Relaxed crystal structures

Zr2Fe5SnB2 (P4/mbm), relaxed in r2SCAN:
{"group": "P4/mbm", "cell": {"a": 8.894, "c": 3.274}, "sites": [["Zr", "4g", 0.1797, 0.6797, 0], ["Sn", "2a", 0, 0, 0], ["Fe", "2c", 0, 0.5, 0.5], ["Fe", "8j", 0.0646, 0.2323, 0.5], ["B", "4g", 0.3853, 0.8853, 0]]}
